Relaxed surfaces of GaIn5O8 (F-43m)

Miller indices refer to the conventional cell with roughly a = 9.1 Å. A slab's termination, or an adsorbate's site, needn't be the most stable one. Unless it was free, the lattice is the bulk crystal's, which may come from another functional.

A (111) slab (2 Ga, 10 In and 16 O atoms), relaxed in r2SCAN+rVV10 with the first 11 atoms held:
28
Lattice="6.4318 0 0 -3.2159 5.5701 0 0 0 24.2142" pbc="T T F"
O 1.747 1.009 10.395
O 4.685 1.009 10.395
O 3.216 3.553 10.395
O 0 3.713 10.468
In 0 0 11.109
In 3.216 1.857 11.793
Ga 0 3.713 12.422
O -1.595 2.793 13.073
O 1.595 2.793 13.073
O 0 5.555 13.073
O 0 0 13.248
Ga 0 0 7.915
O 0 1.792 8.065
O 3.216 1.857 8.098
O -1.664 4.674 8.065
O 1.664 4.674 8.065
In 3.216 0.004 9.063
In 1.611 2.783 9.063
In 4.821 2.783 9.063
In 1.589 0.917 14.471
In 4.843 0.917 14.471
In 3.216 3.735 14.471
O 3.216 1.857 15.313
O 0 1.728 15.633
O -1.719 4.706 15.633
O 1.719 4.706 15.633
In 0 3.713 16.648
In 0 0 17.315
